Relaxed structures from a DFT study of S on C's site at the antiphase boundary on (110) in SiC (F-43m)

They can include metastable forms and reference structures, such as a clean host or a free molecule. Learned potentials proposed many of the starting structures, and made any amorphous part.

A guest at one site (C175SSi176), relaxed in r2SCAN:
352
Lattice="6.1609 -8.7129 0 6.1609 8.7129 0 0 0 34.0665" pbc="T T T"
Si 7.701 -6.144 0.401
Si 4.609 -6.325 0.66
C 6.139 -5.215 0.658
Si 1.54 -1.988 0.66
Si 4.643 -1.993 0.659
Si 7.701 -1.973 0.655
Si 10.76 -1.993 0.659
C 3.091 -0.909 0.651
C 6.166 -0.887 0.671
C 9.236 -0.887 0.671
Si 4.633 2.388 0.66
Si 7.701 2.385 0.66
C 3.102 3.497 0.658
C 6.164 3.474 0.672
C 9.239 3.474 0.672
C 6.15 7.804 0.651
Si 3.087 -4.161 2.221
Si 6.157 -4.146 2.221
Si 9.245 -4.146 2.221
C 4.623 -3.069 2.206
C 7.701 -3.064 2.205
Si 3.345 0.016 2.224
Si 12.057 0.016 2.224
Si 6.184 0.191 2.221
Si 9.218 0.191 2.221
S 1.54 1.29 2.2
C 4.654 1.303 2.205
C 7.701 1.297 2.206
C 10.748 1.303 2.205
Si 6.154 4.552 2.221
C 4.618 5.644 2.206
C 7.701 5.648 2.205
Si 4.609 -6.325 3.745
Si 1.54 -1.99 3.745
Si 4.644 -1.994 3.747
Si 10.759 -1.994 3.747
Si 4.632 2.388 3.745
Si 7.701 2.384 3.746
C 6.14 -5.217 3.795
Si 7.701 -1.976 3.75
C 3.092 -0.912 3.803
C 6.166 -0.889 3.783
C 9.236 -0.889 3.783
C 3.102 3.496 3.795
C 6.163 3.472 3.78
C 9.239 3.472 3.78
C 6.149 7.801 3.803
Si 7.701 -6.157 3.99
Si 6.152 -8.506 5.347
Si 3.076 -4.15 5.338
C 4.618 -3.065 5.272
C 7.701 -3.061 5.267
Si 3.089 0.206 5.347
Si 6.168 0.207 5.336
Si 9.235 0.207 5.336
C 1.54 1.284 5.296
C 4.622 1.292 5.257
C 7.701 1.293 5.258
C 10.781 1.292 5.257
Si 6.165 4.562 5.338
C 4.623 5.648 5.272
C 7.701 5.647 5.261
Si 6.155 -4.128 5.365
Si 9.247 -4.128 5.365
Si 4.617 -6.343 6.791
Si 7.701 -6.332 6.825
Si 1.54 -1.982 6.783
Si 4.62 -1.982 6.795
Si 7.701 -1.977 6.79
Si 10.782 -1.982 6.795
Si 4.624 2.37 6.791
Si 7.701 2.372 6.784
C 6.158 -5.246 6.929
C 3.08 -0.889 6.92
C 6.16 -0.888 6.918
C 9.243 -0.888 6.918
C 3.084 3.467 6.929
C 6.162 3.466 6.917
C 9.241 3.466 6.917
C 6.161 7.824 6.92
C 6.16 -4.557 8.412
C 3.081 -0.203 8.407
C 6.161 -0.202 8.405
C 9.242 -0.202 8.405
C 3.082 4.155 8.412
C 6.161 4.153 8.403
C 9.242 4.153 8.403
C 6.161 8.51 8.407
Si 4.619 -3.465 8.538
Si 7.701 -3.462 8.538
Si 4.621 0.89 8.536
Si 7.701 0.892 8.534
Si 10.781 0.89 8.536
Si 4.622 5.248 8.538
Si 7.701 5.248 8.532
Si 1.54 0.886 8.551
Si 6.16 -5.659 9.99
Si 3.081 -1.304 9.986
Si 6.161 -1.302 9.986
Si 9.242 -1.302 9.986
Si 3.081 3.054 9.99
Si 6.161 3.054 9.984
Si 9.241 3.054 9.984
Si 6.161 7.409 9.986
C 4.621 -2.384 10.06
C 7.701 -2.383 10.06
C 1.54 1.973 10.066
C 4.621 1.972 10.058
C 7.701 1.973 10.057
C 10.782 1.972 10.058
C 4.621 6.329 10.06
C 7.701 6.328 10.057
C 6.161 -4.562 11.537
C 3.08 -0.206 11.535
C 6.161 -0.206 11.535
C 9.241 -0.206 11.535
C 3.08 4.151 11.537
C 6.161 4.15 11.534
C 9.242 4.15 11.534
C 6.161 8.507 11.535
Si 4.621 -3.476 11.573
Si 7.701 -3.476 11.573
Si 1.54 0.88 11.576
Si 4.621 0.88 11.572
Si 7.701 0.881 11.571
Si 10.782 0.881 11.572
Si 4.621 5.237 11.573
Si 7.701 5.237 11.571
Si 6.161 -5.656 13.088
C 4.621 -2.386 13.103
C 7.701 -2.386 13.103
Si 3.081 -1.299 13.087
Si 6.161 -1.299 13.087
Si 9.241 -1.299 13.087
C 1.54 1.97 13.105
C 4.621 1.97 13.102
C 7.701 1.97 13.102
C 10.782 1.97 13.102
Si 3.08 3.057 13.089
Si 6.161 3.057 13.086
Si 9.241 3.057 13.086
C 4.621 6.326 13.103
C 7.701 6.326 13.102
Si 6.161 7.413 13.087
C 6.161 -4.564 14.629
Si 4.621 -3.475 14.636
Si 7.701 -3.475 14.636
C 3.081 -0.208 14.629
C 6.161 -0.207 14.628
C 9.241 -0.207 14.628
Si 1.54 0.882 14.638
Si 4.621 0.882 14.636
Si 7.701 0.882 14.636
Si 10.782 0.882 14.636
C 3.081 4.149 14.629
C 6.161 4.149 14.628
C 9.242 4.149 14.628
Si 4.621 5.238 14.636
Si 7.701 5.238 14.636
C 6.161 8.505 14.629
Si 6.161 -5.654 16.172
C 4.621 -2.386 16.171
C 7.701 -2.386 16.171
Si 3.081 -1.298 16.172
Si 6.161 -1.298 16.172
Si 9.241 -1.298 16.172
C 1.54 1.97 16.172
C 4.621 1.97 16.171
C 7.701 1.97 16.171
C 10.782 1.97 16.171
Si 3.08 3.059 16.172
Si 6.161 3.059 16.171
Si 9.241 3.059 16.171
C 4.621 6.327 16.171
C 7.701 6.327 16.171
Si 6.161 7.415 16.172
C 6.161 -4.563 17.714
Si 4.621 -3.474 17.707
Si 7.701 -3.474 17.707
C 3.08 -0.207 17.713
C 6.161 -0.207 17.713
C 9.241 -0.207 17.713
Si 1.54 0.882 17.708
Si 4.621 0.882 17.707
Si 7.701 0.882 17.707
Si 10.782 0.882 17.707
C 3.08 4.15 17.714
C 6.161 4.149 17.713
C 9.241 4.149 17.713
Si 4.621 5.239 17.707
Si 7.701 5.238 17.707
C 6.161 8.506 17.713
C 4.621 -2.386 19.239
C 7.701 -2.386 19.239
C 1.54 1.971 19.239
C 4.621 1.971 19.239
C 7.701 1.971 19.239
C 10.782 1.971 19.239
C 4.621 6.327 19.239
C 7.701 6.327 19.239
Si 6.161 -5.655 19.256
Si 3.08 -1.298 19.256
Si 6.161 -1.298 19.257
Si 9.241 -1.298 19.256
Si 3.08 3.058 19.256
Si 6.161 3.058 19.257
Si 9.241 3.058 19.257
Si 6.161 7.414 19.256
C 6.161 -4.561 20.806
Si 4.621 -3.475 20.771
Si 7.701 -3.475 20.771
C 3.08 -0.205 20.806
C 6.161 -0.205 20.807
C 9.241 -0.205 20.807
Si 1.54 0.882 20.771
Si 4.621 0.882 20.772
Si 7.701 0.882 20.772
Si 10.782 0.882 20.772
C 3.08 4.152 20.806
C 6.161 4.152 20.807
C 9.241 4.152 20.807
Si 4.621 5.238 20.771
Si 7.701 5.238 20.772
C 6.161 8.508 20.807
C 4.621 -2.382 22.282
C 7.701 -2.382 22.282
C 1.54 1.974 22.281
C 4.621 1.974 22.283
C 7.701 1.974 22.283
C 10.782 1.974 22.283
C 4.621 6.33 22.282
C 7.701 6.33 22.283
Si 6.161 -5.658 22.357
Si 3.08 -1.301 22.358
Si 6.161 -1.301 22.358
Si 9.241 -1.301 22.358
Si 3.08 3.055 22.357
Si 6.161 3.055 22.358
Si 9.241 3.055 22.358
Si 6.161 7.411 22.358
Si 4.621 -3.464 23.806
Si 7.701 -3.464 23.806
Si 1.54 0.892 23.805
Si 4.621 0.892 23.806
Si 7.701 0.893 23.807
Si 10.782 0.892 23.806
Si 4.621 5.249 23.806
Si 7.701 5.249 23.807
C 6.161 -4.557 23.934
C 3.08 -0.201 23.935
C 6.161 -0.201 23.936
C 9.241 -0.201 23.936
C 3.08 4.156 23.934
C 6.161 4.155 23.936
C 9.242 4.155 23.936
C 6.161 8.512 23.935
C 6.161 -5.244 25.419
C 3.081 -0.889 25.42
C 6.161 -0.888 25.421
C 9.241 -0.888 25.421
C 3.081 3.469 25.419
C 6.161 3.468 25.422
C 9.241 3.468 25.422
C 6.161 7.824 25.42
Si 7.701 -6.337 25.547
Si 4.621 -6.338 25.551
Si 1.54 -1.982 25.552
Si 4.621 -1.982 25.551
Si 7.701 -1.981 25.551
Si 10.782 -1.982 25.551
Si 4.621 2.375 25.551
Si 7.701 2.375 25.552
Si 6.161 -8.501 26.998
Si 3.08 -4.144 27.001
Si 6.161 -4.143 26.997
Si 9.241 -4.143 26.997
Si 3.08 0.212 26.998
Si 6.161 0.213 27
Si 9.241 0.213 27
Si 6.161 4.569 27.001
C 4.621 -3.063 27.074
C 7.701 -3.062 27.073
C 1.54 1.293 27.068
C 4.621 1.293 27.075
C 7.701 1.294 27.076
C 10.782 1.293 27.075
C 4.621 5.65 27.074
C 7.701 5.65 27.075
C 6.161 -5.24 28.546
C 3.08 -0.885 28.549
C 3.08 3.473 28.546
C 6.161 7.828 28.549
Si 4.621 -6.326 28.587
Si 7.701 -6.326 28.575
Si 1.54 -1.972 28.587
Si 4.621 -1.97 28.586
Si 7.701 -1.97 28.585
Si 10.782 -1.97 28.586
C 6.161 -0.884 28.551
C 9.241 -0.884 28.551
Si 4.621 2.387 28.587
Si 7.701 2.385 28.588
C 6.161 3.472 28.552
C 9.241 3.472 28.552
Si 6.158 -8.505 30.096
Si 3.081 -4.148 30.102
Si 6.157 -4.145 30.093
Si 9.245 -4.145 30.093
C 4.619 -3.059 30.117
C 7.701 -3.059 30.119
Si 3.083 0.208 30.096
Si 6.16 0.209 30.101
Si 9.243 0.209 30.101
C 1.54 1.294 30.103
C 4.621 1.296 30.119
C 7.701 1.296 30.122
C 10.782 1.296 30.119
Si 6.16 4.565 30.103
C 4.622 5.654 30.117
C 7.701 5.653 30.123
Si 4.618 -6.328 31.647
Si 7.701 -6.319 31.616
C 6.157 -5.24 31.635
Si 4.62 -1.967 31.644
Si 10.782 -1.967 31.644
C 3.081 -0.881 31.643
C 6.159 -0.881 31.646
C 9.243 -0.881 31.646
Si 4.624 2.385 31.647
C 3.084 3.473 31.635
C 6.161 3.473 31.648
C 9.241 3.473 31.648
C 6.161 7.832 31.643
Si 1.54 -1.969 31.658
Si 7.701 -1.964 31.651
Si 7.701 2.385 31.657
Si 6.155 -8.511 33.179
Si 3.075 -4.156 33.188
Si 6.157 -4.135 33.161
Si 9.245 -4.135 33.161
C 4.618 -3.061 33.181
C 7.701 -3.057 33.186
Si 3.087 0.201 33.179
Si 6.169 0.201 33.19
Si 9.234 0.201 33.19
C 1.54 1.288 33.155
C 4.622 1.295 33.195
C 7.701 1.295 33.195
C 10.781 1.295 33.195
Si 6.166 4.557 33.188
C 7.701 5.65 33.193
C 4.623 5.652 33.181

A guest at one site (C175SSi176), relaxed in r2SCAN:
352
Lattice="6.1609 -8.7129 0 6.1609 8.7129 0 0 0 34.0665" pbc="T T T"
S 6.161 -5.241 0.681
Si 1.546 -1.984 0.671
Si 4.619 -1.97 0.672
Si 7.703 -1.97 0.672
Si 10.775 -1.984 0.671
C 3.083 -0.89 0.678
C 6.161 -0.886 0.678
C 9.238 -0.89 0.678
Si 1.8 2.195 0.67
Si 10.522 2.195 0.67
Si 4.646 2.368 0.671
Si 7.676 2.368 0.671
C 3.113 3.48 0.678
C 6.161 3.475 0.678
C 9.209 3.48 0.678
C 6.161 7.825 0.678
Si 6.161 -8.521 2.232
Si 3.069 -4.145 2.233
Si 9.253 -4.145 2.233
C 4.6 -3.037 2.226
C 7.721 -3.037 2.226
Si 3.103 0.187 2.236
Si 6.161 0.207 2.237
Si 9.219 0.187 2.236
C 1.551 1.27 2.233
C 4.626 1.292 2.213
C 7.696 1.292 2.213
C 10.77 1.27 2.233
Si 6.161 4.565 2.233
C 4.623 5.653 2.211
C 7.699 5.653 2.211
Si 6.161 -3.967 2.495
Si 4.627 2.38 3.749
Si 7.694 2.38 3.749
Si 4.613 -6.333 3.76
Si 7.709 -6.333 3.76
C 6.161 -5.247 3.824
Si 1.536 -1.978 3.75
Si 4.615 -1.956 3.778
Si 7.706 -1.956 3.778
Si 10.786 -1.978 3.75
C 3.077 -0.885 3.795
C 6.161 -0.88 3.788
C 9.244 -0.885 3.795
C 3.081 3.471 3.781
C 6.161 3.472 3.78
C 9.24 3.471 3.781
C 6.161 7.826 3.781
Si 6.161 -8.499 5.333
Si 3.077 -4.144 5.344
Si 9.244 -4.144 5.344
C 4.618 -3.065 5.273
C 7.704 -3.065 5.273
Si 3.079 0.217 5.348
Si 6.161 0.22 5.339
Si 9.242 0.217 5.348
C 1.54 1.294 5.265
C 4.618 1.295 5.262
C 7.703 1.295 5.262
C 10.781 1.294 5.265
Si 6.161 4.568 5.334
C 4.621 5.648 5.261
C 7.701 5.648 5.261
Si 6.161 -4.137 5.378
Si 4.618 -6.341 6.794
Si 7.703 -6.341 6.794
Si 1.54 -1.984 6.788
Si 4.618 -1.98 6.797
Si 7.703 -1.98 6.797
Si 10.781 -1.984 6.788
Si 4.62 2.373 6.789
Si 7.702 2.373 6.789
C 6.161 -5.248 6.935
C 3.079 -0.886 6.92
C 6.161 -0.887 6.917
C 9.243 -0.886 6.92
C 3.081 3.468 6.918
C 6.161 3.467 6.914
C 9.241 3.468 6.918
C 6.161 7.823 6.913
C 6.161 -4.561 8.415
C 3.08 -0.202 8.406
C 6.161 -0.203 8.404
C 9.241 -0.202 8.406
C 3.08 4.155 8.404
C 6.161 4.153 8.401
C 9.242 4.155 8.404
C 6.161 8.508 8.401
Si 4.622 -3.465 8.539
Si 7.7 -3.465 8.539
Si 1.539 0.89 8.535
Si 4.621 0.891 8.534
Si 7.701 0.891 8.534
Si 10.782 0.89 8.535
Si 4.621 5.248 8.532
Si 7.7 5.248 8.532
Si 6.161 -5.661 9.987
Si 3.08 -1.304 9.985
Si 6.161 -1.303 9.983
Si 9.241 -1.304 9.985
Si 3.08 3.053 9.984
Si 6.161 3.053 9.981
Si 9.241 3.053 9.984
Si 6.161 7.408 9.981
C 4.62 -2.384 10.06
C 7.701 -2.384 10.06
C 1.54 1.971 10.058
C 4.62 1.972 10.057
C 7.701 1.972 10.057
C 10.781 1.971 10.058
C 4.62 6.328 10.056
C 7.701 6.328 10.056
C 6.161 -4.563 11.536
C 3.08 -0.206 11.534
C 6.161 -0.206 11.533
C 9.241 -0.206 11.534
C 3.08 4.15 11.533
C 6.161 4.15 11.532
C 9.241 4.15 11.533
C 6.161 8.506 11.532
Si 4.62 -3.476 11.571
Si 7.701 -3.476 11.571
Si 1.54 0.88 11.57
Si 4.62 0.88 11.569
Si 7.701 0.88 11.569
Si 10.781 0.88 11.57
Si 4.62 5.236 11.569
Si 7.701 5.236 11.569
Si 6.161 -5.656 13.086
C 4.621 -2.387 13.102
C 7.701 -2.387 13.102
Si 3.08 -1.3 13.084
Si 6.161 -1.299 13.084
Si 9.241 -1.3 13.084
C 1.54 1.969 13.101
C 4.621 1.969 13.101
C 7.701 1.969 13.101
C 10.782 1.969 13.101
Si 3.08 3.057 13.084
Si 6.161 3.057 13.084
Si 9.241 3.057 13.084
C 4.621 6.326 13.1
C 7.701 6.326 13.1
Si 6.161 7.413 13.084
C 6.161 -4.564 14.628
Si 4.621 -3.475 14.634
Si 7.701 -3.475 14.634
C 3.08 -0.208 14.627
C 6.161 -0.208 14.627
C 9.241 -0.208 14.627
Si 1.54 0.881 14.634
Si 4.621 0.881 14.633
Si 7.701 0.881 14.633
Si 10.782 0.881 14.634
C 3.08 4.148 14.626
C 6.161 4.149 14.626
C 9.241 4.148 14.626
Si 4.621 5.238 14.633
Si 7.701 5.238 14.633
C 6.161 8.505 14.626
Si 6.161 -5.655 16.169
C 4.621 -2.386 16.169
C 7.701 -2.386 16.169
Si 3.08 -1.298 16.169
Si 6.161 -1.298 16.169
Si 9.241 -1.298 16.169
C 1.54 1.97 16.169
C 4.621 1.97 16.169
C 7.701 1.97 16.169
C 10.782 1.97 16.169
Si 3.08 3.058 16.169
Si 6.161 3.058 16.169
Si 9.241 3.058 16.169
C 4.621 6.326 16.169
C 7.701 6.326 16.169
Si 6.161 7.415 16.169
C 6.161 -4.564 17.712
Si 4.621 -3.475 17.705
Si 7.701 -3.475 17.705
C 3.08 -0.207 17.712
C 6.161 -0.207 17.711
C 9.241 -0.207 17.712
Si 1.54 0.882 17.705
Si 4.621 0.882 17.705
Si 7.701 0.882 17.705
Si 10.782 0.881 17.705
C 3.08 4.149 17.712
C 6.161 4.149 17.711
C 9.241 4.149 17.712
Si 4.621 5.238 17.705
Si 7.701 5.238 17.705
C 6.161 8.505 17.712
C 4.621 -2.386 19.237
C 7.701 -2.386 19.237
C 1.54 1.97 19.237
C 4.621 1.97 19.237
C 7.701 1.97 19.237
C 10.782 1.97 19.237
C 4.621 6.327 19.237
C 7.701 6.327 19.237
Si 6.161 -5.655 19.253
Si 3.08 -1.299 19.254
Si 6.161 -1.299 19.254
Si 9.241 -1.299 19.254
Si 3.08 3.058 19.254
Si 6.161 3.058 19.254
Si 9.241 3.058 19.254
Si 6.161 7.414 19.254
C 6.161 -4.562 20.804
Si 4.621 -3.475 20.768
Si 7.701 -3.475 20.768
C 3.08 -0.205 20.805
C 6.161 -0.205 20.804
C 9.241 -0.205 20.805
Si 1.54 0.881 20.769
Si 4.621 0.881 20.769
Si 7.701 0.881 20.769
Si 10.782 0.881 20.769
C 3.08 4.151 20.805
C 6.161 4.151 20.805
C 9.241 4.151 20.805
Si 4.621 5.238 20.769
Si 7.701 5.238 20.769
C 6.161 8.507 20.805
C 4.621 -2.383 22.28
C 7.701 -2.383 22.28
C 1.54 1.973 22.281
C 4.621 1.974 22.281
C 7.701 1.974 22.281
C 10.782 1.973 22.281
C 4.621 6.33 22.281
C 7.701 6.33 22.281
Si 6.161 -5.658 22.353
Si 3.08 -1.302 22.355
Si 6.161 -1.302 22.354
Si 9.241 -1.302 22.355
Si 3.08 3.054 22.355
Si 6.161 3.055 22.355
Si 9.241 3.054 22.355
Si 6.161 7.411 22.356
Si 4.621 -3.465 23.802
Si 7.701 -3.465 23.802
Si 1.54 0.892 23.804
Si 4.62 0.892 23.804
Si 7.701 0.892 23.804
Si 10.781 0.892 23.804
Si 4.62 5.248 23.805
Si 7.701 5.248 23.805
C 6.161 -4.558 23.93
C 3.08 -0.202 23.934
C 6.161 -0.201 23.933
C 9.241 -0.202 23.934
C 3.08 4.155 23.934
C 6.161 4.155 23.935
C 9.241 4.155 23.934
C 6.161 8.511 23.935
C 6.161 -5.245 25.414
C 3.08 -0.889 25.419
C 6.161 -0.888 25.418
C 9.241 -0.889 25.419
C 3.08 3.467 25.42
C 6.161 3.468 25.421
C 9.241 3.467 25.42
C 6.161 7.823 25.42
Si 4.621 -6.339 25.547
Si 7.701 -6.339 25.547
Si 1.54 -1.983 25.55
Si 4.621 -1.981 25.546
Si 7.701 -1.981 25.546
Si 10.782 -1.983 25.55
Si 4.621 2.374 25.549
Si 7.701 2.374 25.549
Si 6.161 -8.503 26.998
Si 3.08 -4.144 26.998
Si 6.161 -4.144 26.986
Si 9.242 -4.144 26.998
Si 3.08 0.212 26.997
Si 6.161 0.212 26.996
Si 9.241 0.212 26.997
Si 6.161 4.568 26.999
C 4.621 -3.063 27.069
C 7.7 -3.063 27.069
C 1.54 1.292 27.071
C 4.621 1.293 27.073
C 7.701 1.293 27.073
C 10.782 1.292 27.071
C 4.621 5.649 27.075
C 7.701 5.649 27.075
C 6.161 -5.244 28.533
C 3.079 -0.884 28.548
C 6.161 -0.884 28.549
C 9.243 -0.884 28.548
C 3.08 3.471 28.55
C 9.241 3.471 28.55
Si 4.618 -6.329 28.579
Si 7.704 -6.329 28.579
Si 1.541 -1.972 28.586
Si 4.618 -1.969 28.576
Si 7.704 -1.969 28.576
Si 10.781 -1.972 28.586
Si 4.62 2.385 28.584
Si 7.702 2.385 28.584
C 6.161 3.471 28.552
C 6.161 7.828 28.554
Si 6.161 -8.503 30.106
Si 3.077 -4.149 30.096
Si 6.161 -4.141 30.063
Si 9.244 -4.149 30.096
C 4.618 -3.062 30.109
C 7.704 -3.062 30.109
Si 3.08 0.212 30.093
Si 6.161 0.215 30.1
Si 9.242 0.212 30.093
C 1.54 1.297 30.116
C 4.619 1.297 30.119
C 7.703 1.297 30.119
C 10.782 1.297 30.116
Si 6.161 4.564 30.106
C 4.621 5.651 30.12
C 7.701 5.651 30.12
Si 4.613 -6.334 31.642
Si 7.709 -6.334 31.642
C 6.161 -5.247 31.61
Si 4.616 -1.957 31.625
Si 7.706 -1.957 31.625
C 3.078 -0.884 31.636
C 6.161 -0.88 31.642
C 9.244 -0.884 31.636
C 6.161 7.827 31.649
Si 1.536 -1.979 31.652
Si 10.786 -1.979 31.652
Si 4.628 2.379 31.653
Si 7.694 2.379 31.653
C 3.082 3.472 31.65
C 6.161 3.473 31.651
C 9.24 3.472 31.65
Si 6.161 -3.971 32.935
Si 6.161 -8.523 33.192
Si 3.069 -4.147 33.191
Si 9.253 -4.147 33.191
C 4.6 -3.037 33.181
C 7.722 -3.037 33.181
Si 3.103 0.185 33.188
Si 6.161 0.205 33.187
Si 9.219 0.185 33.188
C 1.552 1.268 33.173
C 4.626 1.291 33.193
C 7.696 1.291 33.193
C 10.77 1.268 33.173
Si 6.161 4.564 33.19
C 4.622 5.652 33.195
C 7.699 5.652 33.195
